Relaxed point defects in LiTaO3 (R3c)

Each is one defect in a periodic cell, named by the atoms that it adds and removes. Nearby atoms may have rearranged, and its site needn't be the most stable one. Unless it was free, the lattice is the bulk crystal's, which may come from another functional.

Ru in place of one Ta atom (Li16O48RuTa15, charge +1, atomic moments summing to 1.9 μB), loosely relaxed in r2SCAN:
80
Lattice="-5.1368 -8.8972 0 -10.2736 0 0 -5.1368 -2.9657 -9.2009" pbc="T T T"
Li -12.833 -7.39 -9.163
Li -7.721 -7.416 -9.157
Li -15.392 -2.961 -9.168
Li -10.263 -2.98 -9.161
Ta -17.975 -10.377 -8.48
Ta -12.832 -10.367 -8.49
Ta -15.417 -5.928 -8.48
Ta -10.268 -5.93 -8.483
O -14.476 -10.603 -7.524
O -9.347 -10.614 -7.485
O -12.189 -8.859 -7.507
O -17.335 -8.847 -7.52
O -14.409 -7.247 -7.516
O -9.269 -7.25 -7.517
O -11.921 -6.154 -7.529
O -6.788 -6.138 -7.518
O -14.804 -4.387 -7.476
O -9.635 -4.401 -7.518
O -11.851 -2.804 -7.504
O -6.668 -2.788 -7.463
Li -15.41 -8.9 -6.853
Li -10.26 -8.909 -6.87
Li -12.84 -4.475 -6.888
Li -7.69 -4.454 -6.865
Ta -12.848 -7.417 -6.186
Ta -7.704 -7.415 -6.183
Ta -10.279 -2.958 -6.184
Ru -5.14 -2.954 -6.222
O -10.907 -10.416 -5.227
O -16.049 -10.327 -5.225
O -13.848 -8.738 -5.224
O -8.726 -8.738 -5.232
O -16.334 -7.623 -5.217
O -11.201 -7.648 -5.213
O -13.478 -5.866 -5.237
O -8.324 -5.87 -5.22
O -11.315 -4.273 -5.226
O -6.1 -4.23 -5.219
O -8.631 -3.183 -5.216
O -13.868 -3.146 -5.232
Li -7.702 -10.345 -4.568
Li -10.266 -5.926 -4.59
Li -5.129 -5.931 -4.581
Li -7.735 -1.498 -4.558
Ta -15.408 -8.89 -3.874
Ta -10.257 -8.867 -3.875
Ta -12.824 -4.488 -3.864
Ta -7.72 -4.44 -3.87
O -11.917 -9.121 -2.942
O -6.788 -9.11 -2.925
O -14.76 -7.362 -2.92
O -9.624 -7.372 -2.901
O -11.845 -5.784 -2.899
O -6.699 -5.766 -2.93
O -9.359 -4.664 -2.912
O -4.221 -4.655 -2.939
O -12.209 -2.92 -2.948
O -7.064 -2.917 -2.919
O -9.273 -1.321 -2.914
O -4.136 -1.332 -2.941
Li -12.85 -7.438 -2.26
Li -7.686 -7.422 -2.277
Li -10.274 -2.955 -2.277
Li -5.141 -2.968 -2.271
Ta -5.142 -5.926 -1.584
Ta -7.704 -1.478 -1.58
Ta -2.571 -1.488 -1.588
Ta -10.269 -5.926 -1.549
O -8.333 -8.856 -0.607
O -13.481 -8.842 -0.62
O -11.27 -7.26 -0.606
O -6.137 -7.26 -0.616
O -13.776 -6.144 -0.601
O -8.621 -6.132 -0.595
O -10.924 -4.403 -0.608
O -5.782 -4.4 -0.628
O -8.717 -2.79 -0.603
O -3.575 -2.812 -0.633
O -11.202 -1.689 -0.608
O -6.06 -1.689 -0.619

Ru in place of one Ta atom (Li16O48RuTa15, charge +3), loosely relaxed in r2SCAN:
80
Lattice="-5.1368 -8.8972 0 -10.2736 0 0 -5.1368 -2.9657 -9.2009" pbc="T T T"
Li -12.822 -7.352 -9.154
Li -7.783 -7.436 -9.161
Li -10.239 -3.027 -9.156
Ta -17.95 -10.379 -8.505
Ta -12.859 -10.349 -8.512
Ta -15.43 -5.958 -8.504
Ta -10.277 -5.937 -8.498
O -14.48 -10.621 -7.525
O -17.354 -8.853 -7.526
O -12.177 -8.889 -7.48
O -14.406 -7.236 -7.514
O -9.249 -7.237 -7.529
O -11.92 -6.187 -7.537
O -6.766 -6.109 -7.473
O -14.823 -4.369 -7.453
O -9.668 -4.397 -7.534
O -11.887 -2.806 -7.469
O -9.35 -10.668 -7.448
O -6.658 -2.771 -7.427
Li -10.25 -8.849 -6.919
Li -12.802 -4.516 -6.908
Li -7.795 -4.476 -6.895
Li -15.414 -8.903 -6.823
Ru -5.148 -2.973 -6.257
Ta -12.854 -7.429 -6.183
Ta -7.702 -7.422 -6.185
Ta -10.286 -2.961 -6.184
O -10.86 -10.476 -5.275
O -8.756 -8.757 -5.252
O -6.044 -4.198 -5.287
O -13.915 -3.163 -5.268
O -16.044 -10.339 -5.22
O -13.857 -8.741 -5.226
O -11.201 -7.659 -5.203
O -16.345 -7.643 -5.217
O -13.473 -5.856 -5.241
O -8.321 -5.872 -5.211
O -11.315 -4.282 -5.214
O -8.603 -3.218 -5.249
Li -10.282 -5.938 -4.685
Li -7.678 -10.321 -4.543
Li -15.366 -6.007 -4.538
Li -7.785 -1.502 -4.536
Ta -15.412 -8.903 -3.873
Ta -10.24 -8.816 -3.846
Ta -12.796 -4.513 -3.846
Ta -7.795 -4.464 -3.835
O -11.907 -9.135 -2.963
O -4.235 -4.659 -2.974
O -12.216 -2.928 -2.952
O -7.05 -2.921 -2.979
O -4.141 -1.333 -2.96
O -6.793 -9.126 -2.928
O -14.777 -7.362 -2.927
O -9.603 -7.35 -2.873
O -11.852 -5.805 -2.864
O -6.713 -5.765 -2.943
O -9.389 -4.635 -2.873
O -9.265 -1.329 -2.921
Li -12.893 -7.47 -2.295
Li -7.651 -7.446 -2.318
Li -5.145 -2.972 -2.292
Li -10.289 -2.915 -2.311
Ta -5.154 -5.921 -1.591
Ta -7.695 -1.489 -1.589
Ta -2.586 -1.502 -1.591
Ta -10.282 -5.932 -1.515
O -8.325 -8.863 -0.601
O -13.473 -8.845 -0.632
O -11.254 -7.28 -0.573
O -6.144 -7.259 -0.612
O -13.796 -6.163 -0.592
O -8.632 -6.109 -0.564
O -10.953 -4.413 -0.573
O -5.792 -4.401 -0.641
O -8.719 -2.783 -0.603
O -3.58 -2.825 -0.642
O -11.21 -1.694 -0.602
O -6.057 -1.698 -0.635
Li -15.403 -8.904 -0.151

Ru in place of one Ta atom (Li16O48RuTa15, charge -2, atomic moments summing to 1 μB), loosely relaxed in r2SCAN:
80
Lattice="-5.1368 -8.8972 0 -10.2736 0 0 -5.1368 -2.9657 -9.2009" pbc="T T T"
Li -15.43 -11.833 -9.178
Li -17.949 -7.422 -9.182
Li -12.856 -7.436 -9.19
Li -5.13 -2.962 -9.029
Ta -17.977 -10.375 -8.493
Ta -12.846 -10.379 -8.483
Ta -15.403 -5.932 -8.486
Ta -10.272 -5.925 -8.477
O -14.505 -10.581 -7.523
O -9.284 -10.559 -7.53
O -17.313 -8.829 -7.521
O -12.195 -8.84 -7.526
O -14.41 -7.273 -7.516
O -9.291 -7.263 -7.511
O -11.924 -6.125 -7.519
O -6.806 -6.138 -7.526
O -14.813 -4.452 -7.488
O -9.607 -4.409 -7.516
O -11.821 -2.814 -7.531
O -6.726 -2.766 -7.523
Li -15.414 -8.906 -6.895
Li -10.286 -9.007 -6.833
Li -12.923 -4.38 -6.836
Li -7.597 -4.413 -6.827
Ru -5.135 -2.945 -6.271
Ta -12.843 -7.411 -6.185
Ta -7.705 -7.415 -6.196
Ta -10.279 -2.971 -6.184
O -16.062 -10.333 -5.221
O -10.911 -10.293 -5.177
O -13.839 -8.75 -5.22
O -8.689 -8.73 -5.212
O -16.329 -7.613 -5.214
O -11.205 -7.606 -5.211
O -13.491 -5.903 -5.214
O -8.37 -5.902 -5.21
O -11.262 -4.304 -5.221
O -13.74 -3.209 -5.179
O -8.649 -3.162 -5.209
O -6.185 -4.285 -5.125
Li -5.124 -5.877 -4.601
Li -7.674 -1.534 -4.614
Li -2.619 -1.5 -4.627
Li -10.279 -5.939 -4.509
Ta -10.301 -8.954 -3.928
Ta -15.41 -8.892 -3.883
Ta -7.631 -4.465 -3.933
Ta -12.872 -4.39 -3.918
O -11.939 -9.091 -2.898
O -6.782 -9.096 -2.916
O -14.751 -7.379 -2.912
O -9.634 -7.375 -2.933
O -11.848 -5.766 -2.931
O -6.708 -5.804 -2.883
O -4.213 -4.671 -2.901
O -9.356 -4.649 -2.924
O -12.177 -2.91 -2.902
O -7.087 -2.915 -2.88
O -9.295 -1.32 -2.9
O -4.13 -1.325 -2.902
Li -12.809 -7.384 -2.262
Li -7.751 -7.412 -2.262
Li -10.26 -3.008 -2.266
Li -5.147 -2.974 -2.322
Ta -10.268 -5.923 -1.645
Ta -5.145 -5.938 -1.582
Ta -7.703 -1.478 -1.595
Ta -2.565 -1.482 -1.585
O -13.491 -8.851 -0.609
O -8.356 -8.85 -0.62
O -11.261 -7.251 -0.643
O -6.126 -7.267 -0.614
O -13.759 -6.132 -0.619
O -8.622 -6.136 -0.631
O -10.922 -4.402 -0.622
O -5.78 -4.406 -0.613
O -8.708 -2.794 -0.595
O -3.566 -2.809 -0.617
O -11.201 -1.677 -0.605
O -6.059 -1.689 -0.61

Ru in place of one Ta atom (Li16O48RuTa15, atomic moments summing to 2.8 μB), loosely relaxed in r2SCAN:
80
Lattice="-5.1368 -8.8972 0 -10.2736 0 0 -5.1368 -2.9657 -9.2009" pbc="T T T"
Li -12.843 -7.409 -9.169
Li -7.702 -7.419 -9.167
Li -10.273 -2.963 -9.171
Li -5.134 -2.964 -9.121
Ta -17.975 -10.378 -8.479
Ta -12.838 -10.374 -8.478
Ta -15.41 -5.927 -8.479
Ta -10.271 -5.928 -8.481
O -14.492 -10.592 -7.525
O -9.341 -10.609 -7.49
O -17.331 -8.847 -7.522
O -12.194 -8.848 -7.521
O -14.411 -7.254 -7.516
O -9.278 -7.254 -7.511
O -11.922 -6.141 -7.523
O -6.789 -6.142 -7.526
O -14.79 -4.405 -7.481
O -9.626 -4.403 -7.518
O -11.842 -2.806 -7.518
O -6.699 -2.782 -7.479
Li -15.411 -8.9 -6.864
Li -10.274 -8.936 -6.857
Li -12.864 -4.438 -6.859
Li -7.674 -4.443 -6.859
Ta -12.845 -7.414 -6.185
Ta -7.705 -7.415 -6.184
Ta -10.277 -2.961 -6.184
Ru -5.139 -2.962 -6.221
O -10.9 -10.364 -5.218
O -16.055 -10.329 -5.223
O -13.847 -8.742 -5.224
O -8.708 -8.738 -5.221
O -16.333 -7.62 -5.216
O -11.2 -7.638 -5.216
O -13.483 -5.885 -5.222
O -8.332 -5.876 -5.222
O -11.293 -4.281 -5.225
O -6.12 -4.257 -5.216
O -13.808 -3.171 -5.215
O -8.635 -3.174 -5.214
Li -7.718 -10.372 -4.584
Li -15.396 -5.916 -4.595
Li -10.267 -5.935 -4.558
Li -7.701 -1.504 -4.595
Ta -15.408 -8.893 -3.877
Ta -10.271 -8.91 -3.888
Ta -12.852 -4.44 -3.886
Ta -7.689 -4.436 -3.888
O -11.926 -9.111 -2.93
O -6.786 -9.103 -2.92
O -14.759 -7.37 -2.914
O -9.636 -7.373 -2.921
O -11.847 -5.76 -2.913
O -6.703 -5.773 -2.922
O -9.345 -4.662 -2.923
O -4.219 -4.663 -2.919
O -12.198 -2.912 -2.931
O -7.063 -2.914 -2.913
O -9.28 -1.323 -2.908
O -4.135 -1.32 -2.907
Li -12.834 -7.413 -2.267
Li -7.714 -7.417 -2.282
Li -10.267 -2.977 -2.279
Li -5.137 -2.97 -2.279
Ta -10.273 -5.927 -1.582
Ta -5.145 -5.932 -1.58
Ta -7.707 -1.476 -1.582
Ta -2.566 -1.484 -1.581
O -8.339 -8.855 -0.605
O -13.49 -8.847 -0.612
O -11.281 -7.256 -0.623
O -6.138 -7.262 -0.614
O -13.777 -6.144 -0.598
O -8.631 -6.141 -0.612
O -10.916 -4.4 -0.617
O -5.784 -4.401 -0.622
O -8.71 -2.797 -0.605
O -3.57 -2.812 -0.623
O -11.196 -1.687 -0.608
O -6.062 -1.688 -0.616

Ru in place of one Ta atom (Li16O48RuTa15, charge +2, atomic moments summing to 0.9 μB), loosely relaxed in r2SCAN:
80
Lattice="-5.1368 -8.8972 0 -10.2736 0 0 -5.1368 -2.9657 -9.2009" pbc="T T T"
Li -12.823 -7.361 -9.161
Li -10.251 -3.002 -9.158
Li -7.738 -7.414 -9.144
Ta -17.975 -10.376 -8.483
Ta -12.842 -10.349 -8.505
Ta -15.42 -5.934 -8.478
Ta -10.268 -5.934 -8.489
O -14.468 -10.614 -7.522
O -9.358 -10.619 -7.466
O -12.179 -8.877 -7.485
O -17.343 -8.849 -7.518
O -14.406 -7.246 -7.512
O -9.262 -7.243 -7.518
O -11.921 -6.171 -7.538
O -6.787 -6.13 -7.509
O -14.811 -4.387 -7.471
O -9.651 -4.398 -7.522
O -11.87 -2.798 -7.48
O -6.641 -2.773 -7.439
Li -10.246 -8.87 -6.883
Li -12.819 -4.493 -6.923
Li -7.751 -4.466 -6.877
Li -15.411 -8.899 -6.834
Ta -12.848 -7.417 -6.184
Ta -7.697 -7.415 -6.182
Ta -10.281 -2.956 -6.183
Ru -5.15 -2.957 -6.232
O -6.079 -4.213 -5.25
O -13.925 -3.146 -5.266
O -10.901 -10.433 -5.242
O -16.042 -10.327 -5.221
O -13.846 -8.734 -5.221
O -8.734 -8.737 -5.234
O -16.332 -7.629 -5.217
O -11.199 -7.642 -5.206
O -8.313 -5.863 -5.218
O -13.475 -5.847 -5.244
O -11.32 -4.272 -5.218
O -8.618 -3.197 -5.229
Li -15.386 -5.96 -4.578
Li -10.255 -5.928 -4.634
Li -7.672 -10.302 -4.532
Li -7.748 -1.498 -4.534
Ta -15.401 -8.891 -3.871
Ta -10.251 -8.838 -3.861
Ta -12.794 -4.514 -3.845
Ta -7.758 -4.444 -3.845
O -4.23 -4.648 -2.971
O -12.212 -2.924 -2.954
O -4.134 -1.333 -2.958
O -11.912 -9.125 -2.947
O -6.786 -9.118 -2.929
O -14.761 -7.357 -2.922
O -9.615 -7.364 -2.882
O -11.853 -5.803 -2.874
O -6.704 -5.762 -2.935
O -9.377 -4.657 -2.896
O -7.063 -2.919 -2.929
O -9.266 -1.321 -2.916
Li -12.87 -7.465 -2.263
Li -7.666 -7.435 -2.304
Li -5.143 -2.965 -2.281
Li -10.275 -2.933 -2.281
Ta -5.141 -5.921 -1.589
Ta -7.698 -1.482 -1.577
Ta -2.575 -1.493 -1.588
Ta -10.274 -5.93 -1.522
O -8.323 -8.857 -0.602
O -13.475 -8.837 -0.625
O -11.26 -7.266 -0.58
O -6.133 -7.257 -0.611
O -13.78 -6.144 -0.599
O -8.618 -6.118 -0.574
O -10.932 -4.411 -0.593
O -5.782 -4.398 -0.636
O -8.72 -2.784 -0.6
O -3.577 -2.816 -0.638
O -11.207 -1.693 -0.607
O -6.057 -1.689 -0.62
Li -15.387 -8.906 -0.038

Rh in place of one Ta atom (Li16O48RhTa15, charge -2), loosely relaxed in r2SCAN:
80
Lattice="-5.1368 -8.8972 0 -10.2736 0 0 -5.1368 -2.9657 -9.2009" pbc="T T T"
Li -15.426 -11.827 -9.18
Li -17.943 -7.424 -9.181
Li -12.863 -7.443 -9.183
Li -5.144 -2.967 -9.021
Ta -17.981 -10.38 -8.482
Ta -12.845 -10.379 -8.48
Ta -15.4 -5.931 -8.482
Ta -10.273 -5.926 -8.475
O -14.512 -10.582 -7.53
O -9.307 -10.572 -7.521
O -17.32 -8.837 -7.522
O -12.194 -8.835 -7.532
O -14.408 -7.277 -7.518
O -9.292 -7.263 -7.508
O -11.925 -6.121 -7.518
O -6.8 -6.146 -7.532
O -14.787 -4.456 -7.506
O -9.608 -4.408 -7.516
O -11.829 -2.814 -7.526
O -6.741 -2.767 -7.516
Li -15.413 -8.904 -6.891
Li -10.295 -9.004 -6.827
Li -12.918 -4.388 -6.826
Li -7.602 -4.42 -6.836
Rh -5.136 -2.96 -6.285
Ta -12.843 -7.411 -6.185
Ta -7.709 -7.415 -6.19
Ta -10.275 -2.969 -6.183
O -16.062 -10.333 -5.221
O -10.908 -10.292 -5.169
O -13.841 -8.749 -5.221
O -8.687 -8.73 -5.21
O -16.329 -7.615 -5.215
O -11.202 -7.606 -5.216
O -13.49 -5.906 -5.212
O -8.36 -5.894 -5.218
O -11.257 -4.302 -5.223
O -6.169 -4.286 -5.158
O -13.732 -3.199 -5.17
O -8.644 -3.157 -5.21
Li -5.125 -5.879 -4.605
Li -7.666 -1.52 -4.616
Li -2.616 -1.501 -4.61
Li -10.275 -5.938 -4.506
Ta -10.308 -8.964 -3.931
Ta -15.409 -8.892 -3.88
Ta -12.88 -4.377 -3.928
Ta -7.626 -4.448 -3.933
O -11.944 -9.093 -2.901
O -6.781 -9.091 -2.914
O -14.75 -7.379 -2.91
O -9.636 -7.373 -2.937
O -11.844 -5.757 -2.933
O -6.702 -5.795 -2.899
O -9.34 -4.652 -2.933
O -4.212 -4.673 -2.898
O -12.174 -2.904 -2.903
O -7.075 -2.913 -2.887
O -9.294 -1.324 -2.902
O -4.13 -1.316 -2.889
Li -12.806 -7.377 -2.259
Li -7.754 -7.404 -2.26
Li -10.261 -3.012 -2.26
Li -5.138 -2.97 -2.31
Ta -10.274 -5.929 -1.649
Ta -5.146 -5.937 -1.581
Ta -7.708 -1.476 -1.588
Ta -2.563 -1.482 -1.582
O -13.498 -8.856 -0.604
O -8.354 -8.854 -0.612
O -11.28 -7.252 -0.642
O -6.133 -7.267 -0.617
O -13.768 -6.135 -0.608
O -8.629 -6.143 -0.636
O -10.914 -4.403 -0.632
O -5.784 -4.405 -0.614
O -8.705 -2.804 -0.606
O -3.568 -2.812 -0.616
O -11.198 -1.679 -0.608
O -6.062 -1.686 -0.609

Rh in place of one Ta atom (Li16O48RhTa15, atomic moments summing to 1.9 μB), loosely relaxed in r2SCAN:
80
Lattice="-5.1368 -8.8972 0 -10.2736 0 0 -5.1368 -2.9657 -9.2009" pbc="T T T"
Li -12.844 -7.404 -9.171
Li -7.698 -7.418 -9.162
Li -10.272 -2.963 -9.169
Li -5.124 -2.971 -9.12
Ta -17.981 -10.376 -8.479
Ta -12.827 -10.374 -8.478
Ta -15.411 -5.928 -8.479
Ta -10.268 -5.93 -8.478
O -14.482 -10.598 -7.523
O -9.35 -10.579 -7.502
O -12.191 -8.853 -7.513
O -17.33 -8.844 -7.52
O -14.407 -7.262 -7.52
O -9.279 -7.256 -7.511
O -11.923 -6.143 -7.528
O -6.794 -6.143 -7.533
O -14.784 -4.42 -7.489
O -9.626 -4.403 -7.515
O -11.847 -2.801 -7.511
O -6.674 -2.788 -7.471
Li -15.411 -8.901 -6.863
Li -12.862 -4.444 -6.876
Li -7.666 -4.448 -6.852
Li -10.273 -8.93 -6.841
Ta -12.847 -7.411 -6.184
Ta -7.704 -7.412 -6.182
Ta -10.276 -2.962 -6.182
Rh -5.123 -2.955 -6.247
O -16.053 -10.328 -5.224
O -10.918 -10.343 -5.198
O -13.844 -8.739 -5.222
O -8.702 -8.727 -5.214
O -16.328 -7.62 -5.219
O -11.204 -7.623 -5.216
O -13.489 -5.87 -5.233
O -8.331 -5.871 -5.226
O -11.307 -4.278 -5.228
O -6.126 -4.264 -5.202
O -8.639 -3.173 -5.21
O -13.842 -3.149 -5.224
Li -7.716 -10.357 -4.581
Li -10.26 -5.931 -4.56
Li -5.133 -5.914 -4.607
Li -7.698 -1.505 -4.577
Ta -15.405 -8.89 -3.875
Ta -10.288 -8.925 -3.906
Ta -12.841 -4.465 -3.876
Ta -7.678 -4.433 -3.892
O -11.934 -9.109 -2.92
O -6.784 -9.105 -2.92
O -14.756 -7.366 -2.918
O -9.645 -7.379 -2.919
O -11.855 -5.77 -2.91
O -6.702 -5.776 -2.92
O -9.349 -4.669 -2.925
O -4.225 -4.657 -2.931
O -12.203 -2.916 -2.943
O -7.07 -2.918 -2.894
O -9.28 -1.323 -2.91
O -4.132 -1.325 -2.918
Li -12.838 -7.424 -2.254
Li -7.716 -7.422 -2.287
Li -10.265 -2.98 -2.276
Li -5.141 -2.965 -2.279
Ta -10.257 -5.937 -1.587
Ta -5.145 -5.934 -1.582
Ta -7.707 -1.472 -1.577
Ta -2.567 -1.485 -1.583
O -8.334 -8.862 -0.598
O -13.492 -8.844 -0.611
O -11.279 -7.253 -0.619
O -6.135 -7.265 -0.615
O -13.775 -6.137 -0.606
O -8.619 -6.149 -0.605
O -10.911 -4.412 -0.622
O -5.784 -4.403 -0.623
O -8.714 -2.795 -0.603
O -3.572 -2.815 -0.628
O -11.199 -1.693 -0.614
O -6.061 -1.686 -0.611

Rh in place of one Ta atom (Li16O48RhTa15, charge +2, atomic moments summing to 1.9 μB), loosely relaxed in r2SCAN:
80
Lattice="-5.1368 -8.8972 0 -10.2736 0 0 -5.1368 -2.9657 -9.2009" pbc="T T T"
Li -12.828 -7.369 -9.164
Li -7.739 -7.415 -9.154
Li -10.251 -2.998 -9.166
Ta -17.972 -10.372 -8.486
Ta -12.846 -10.355 -8.505
Ta -15.415 -5.929 -8.476
Ta -10.27 -5.932 -8.492
O -14.48 -10.61 -7.528
O -9.359 -10.616 -7.475
O -12.181 -8.879 -7.488
O -17.34 -8.847 -7.519
O -14.405 -7.244 -7.513
O -9.259 -7.239 -7.521
O -11.919 -6.172 -7.534
O -6.777 -6.127 -7.501
O -14.787 -4.382 -7.466
O -9.656 -4.396 -7.525
O -11.875 -2.802 -7.476
O -6.698 -2.805 -7.449
Li -10.25 -8.873 -6.894
Li -12.82 -4.493 -6.903
Li -7.747 -4.466 -6.885
Li -15.41 -8.898 -6.837
Rh -5.157 -2.957 -6.262
Ta -12.85 -7.421 -6.185
Ta -7.698 -7.416 -6.186
Ta -10.278 -2.954 -6.186
O -10.907 -10.438 -5.231
O -16.04 -10.33 -5.221
O -13.849 -8.737 -5.222
O -8.742 -8.738 -5.238
O -11.196 -7.652 -5.209
O -16.337 -7.632 -5.215
O -13.469 -5.861 -5.236
O -8.314 -5.863 -5.217
O -11.313 -4.273 -5.218
O -6.064 -4.237 -5.229
O -8.608 -3.198 -5.233
O -13.86 -3.121 -5.223
Li -7.688 -10.323 -4.567
Li -15.38 -5.961 -4.58
Li -10.264 -5.928 -4.617
Li -7.751 -1.499 -4.547
Ta -15.406 -8.892 -3.87
Ta -10.248 -8.831 -3.855
Ta -12.807 -4.5 -3.854
Ta -7.753 -4.448 -3.844
O -4.229 -4.651 -2.959
O -4.137 -1.335 -2.957
O -11.91 -9.123 -2.948
O -6.789 -9.116 -2.927
O -14.763 -7.359 -2.92
O -9.614 -7.356 -2.884
O -11.844 -5.79 -2.879
O -6.705 -5.766 -2.93
O -9.371 -4.654 -2.893
O -12.206 -2.925 -2.942
O -7.057 -2.917 -2.938
O -9.266 -1.323 -2.917
Li -12.864 -7.45 -2.275
Li -7.674 -7.434 -2.292
Li -5.142 -2.966 -2.28
Li -10.271 -2.936 -2.28
Ta -5.145 -5.925 -1.585
Ta -7.7 -1.475 -1.579
Ta -2.57 -1.493 -1.587
Ta -10.28 -5.923 -1.523
O -8.328 -8.855 -0.609
O -13.477 -8.839 -0.623
O -11.267 -7.264 -0.586
O -6.134 -7.26 -0.606
O -13.785 -6.146 -0.594
O -8.625 -6.12 -0.58
O -10.93 -4.4 -0.589
O -5.785 -4.399 -0.635
O -8.719 -2.783 -0.602
O -3.576 -2.814 -0.638
O -11.205 -1.685 -0.598
O -6.058 -1.688 -0.623
Li -15.384 -8.898 -0.018

Rh in place of one Ta atom (Li16O48RhTa15, charge +4), loosely relaxed in r2SCAN:
80
Lattice="-5.1368 -8.8972 0 -10.2736 0 0 -5.1368 -2.9657 -9.2009" pbc="T T T"
Li -12.819 -7.355 -9.172
Li -7.786 -7.44 -9.185
Li -10.243 -3.025 -9.172
Ta -17.947 -10.361 -8.518
Ta -12.878 -10.359 -8.52
Ta -15.415 -5.969 -8.514
Ta -10.276 -5.935 -8.507
O -14.498 -10.622 -7.535
O -12.173 -8.909 -7.464
O -17.35 -8.837 -7.536
O -14.398 -7.245 -7.521
O -9.237 -7.228 -7.531
O -11.917 -6.209 -7.54
O -9.682 -4.393 -7.536
O -9.352 -10.644 -7.443
O -6.745 -6.089 -7.444
O -14.801 -4.382 -7.446
O -11.907 -2.795 -7.449
O -6.679 -2.78 -7.419
Li -10.253 -8.848 -6.925
Li -12.801 -4.52 -6.914
Li -7.798 -4.472 -6.896
Li -15.415 -8.905 -6.824
Rh -5.142 -2.976 -6.273
Ta -12.856 -7.429 -6.183
Ta -7.703 -7.419 -6.19
Ta -10.29 -2.963 -6.185
O -8.762 -8.768 -5.26
O -13.482 -5.848 -5.25
O -6.049 -4.223 -5.255
O -8.591 -3.219 -5.261
O -10.876 -10.468 -5.234
O -16.033 -10.343 -5.211
O -13.861 -8.735 -5.226
O -16.355 -7.657 -5.213
O -11.206 -7.657 -5.197
O -8.325 -5.882 -5.204
O -11.312 -4.283 -5.212
O -13.888 -3.155 -5.236
Li -10.281 -5.939 -4.659
Li -7.676 -10.324 -4.563
Li -15.374 -6.003 -4.562
Li -7.775 -1.503 -4.56
Ta -15.41 -8.903 -3.867
Ta -10.252 -8.822 -3.854
Ta -12.796 -4.5 -3.853
Ta -7.779 -4.47 -3.844
O -4.238 -4.653 -2.976
O -7.041 -2.921 -2.979
O -4.137 -1.337 -2.959
O -11.909 -9.128 -2.945
O -6.79 -9.131 -2.921
O -14.779 -7.359 -2.925
O -9.61 -7.353 -2.878
O -11.852 -5.797 -2.868
O -6.718 -5.774 -2.934
O -9.38 -4.637 -2.876
O -12.203 -2.928 -2.939
O -9.255 -1.331 -2.924
Li -12.892 -7.452 -2.305
Li -7.665 -7.452 -2.329
Li -5.145 -2.974 -2.296
Li -10.27 -2.923 -2.326
Ta -5.164 -5.927 -1.597
Ta -7.696 -1.472 -1.589
Ta -2.575 -1.506 -1.592
Ta -10.281 -5.93 -1.528
O -8.325 -8.864 -0.603
O -13.484 -8.844 -0.619
O -11.261 -7.279 -0.578
O -6.142 -7.259 -0.594
O -13.801 -6.164 -0.595
O -8.633 -6.109 -0.561
O -10.956 -4.412 -0.571
O -5.789 -4.399 -0.646
O -8.723 -2.782 -0.612
O -3.581 -2.824 -0.644
O -11.213 -1.687 -0.576
O -6.063 -1.696 -0.627
Li -15.401 -8.894 -0.127

Rh in place of one Ta atom (Li16O48RhTa15, charge -3, atomic moments summing to 1 μB), loosely relaxed in r2SCAN:
80
Lattice="-5.1368 -8.8972 0 -10.2736 0 0 -5.1368 -2.9657 -9.2009" pbc="T T T"
Li -15.432 -11.821 -9.184
Li -17.932 -7.425 -9.186
Li -12.866 -7.442 -9.183
Li -5.115 -2.978 -8.978
Ta -17.985 -10.369 -8.489
Ta -12.843 -10.385 -8.479
Ta -15.396 -5.941 -8.488
Ta -10.274 -5.925 -8.475
O -9.312 -10.477 -7.573
O -14.691 -4.477 -7.612
O -14.512 -10.58 -7.521
O -17.307 -8.824 -7.519
O -12.204 -8.833 -7.525
O -14.412 -7.289 -7.514
O -9.293 -7.26 -7.505
O -11.927 -6.12 -7.517
O -6.798 -6.137 -7.512
O -9.606 -4.409 -7.507
O -11.828 -2.809 -7.512
O -6.74 -2.773 -7.513
Li -15.414 -8.902 -6.893
Li -10.317 -9.013 -6.806
Li -12.924 -4.383 -6.837
Li -7.569 -4.424 -6.809
Rh -5.136 -2.967 -6.279
Ta -12.839 -7.399 -6.176
Ta -7.718 -7.408 -6.191
Ta -10.274 -2.971 -6.182
O -16.063 -10.334 -5.213
O -11.002 -10.191 -5.154
O -13.848 -8.737 -5.212
O -8.695 -8.733 -5.203
O -16.339 -7.619 -5.206
O -11.206 -7.562 -5.212
O -13.506 -5.894 -5.212
O -8.387 -5.909 -5.21
O -6.213 -4.396 -5.158
O -11.258 -4.3 -5.219
O -13.732 -3.192 -5.159
O -8.639 -3.154 -5.204
Li -5.139 -5.899 -4.603
Li -7.691 -1.505 -4.62
Li -2.625 -1.497 -4.618
Li -10.275 -5.93 -4.49
Ta -10.318 -8.961 -3.925
Ta -15.416 -8.892 -3.88
Ta -7.63 -4.454 -3.925
Ta -12.884 -4.373 -3.923
O -11.94 -9.067 -2.855
O -6.788 -9.085 -2.909
O -14.756 -7.378 -2.908
O -9.633 -7.343 -2.936
O -11.853 -5.76 -2.93
O -6.712 -5.797 -2.862
O -9.364 -4.653 -2.933
O -4.225 -4.661 -2.897
O -12.174 -2.899 -2.893
O -7.06 -2.906 -2.894
O -9.293 -1.321 -2.901
O -4.134 -1.327 -2.891
Li -7.765 -7.401 -2.257
Li -10.259 -3.019 -2.25
Li -5.139 -2.967 -2.309
Li -12.807 -7.371 -2.246
Ta -10.27 -5.928 -1.66
Ta -5.145 -5.935 -1.577
Ta -7.704 -1.477 -1.591
Ta -2.563 -1.48 -1.58
O -10.917 -4.389 -0.657
O -13.49 -8.854 -0.599
O -8.363 -8.852 -0.614
O -6.126 -7.268 -0.603
O -11.272 -7.242 -0.64
O -13.752 -6.118 -0.637
O -8.627 -6.142 -0.628
O -5.782 -4.402 -0.603
O -8.695 -2.818 -0.634
O -3.566 -2.811 -0.606
O -11.205 -1.672 -0.603
O -6.055 -1.686 -0.601
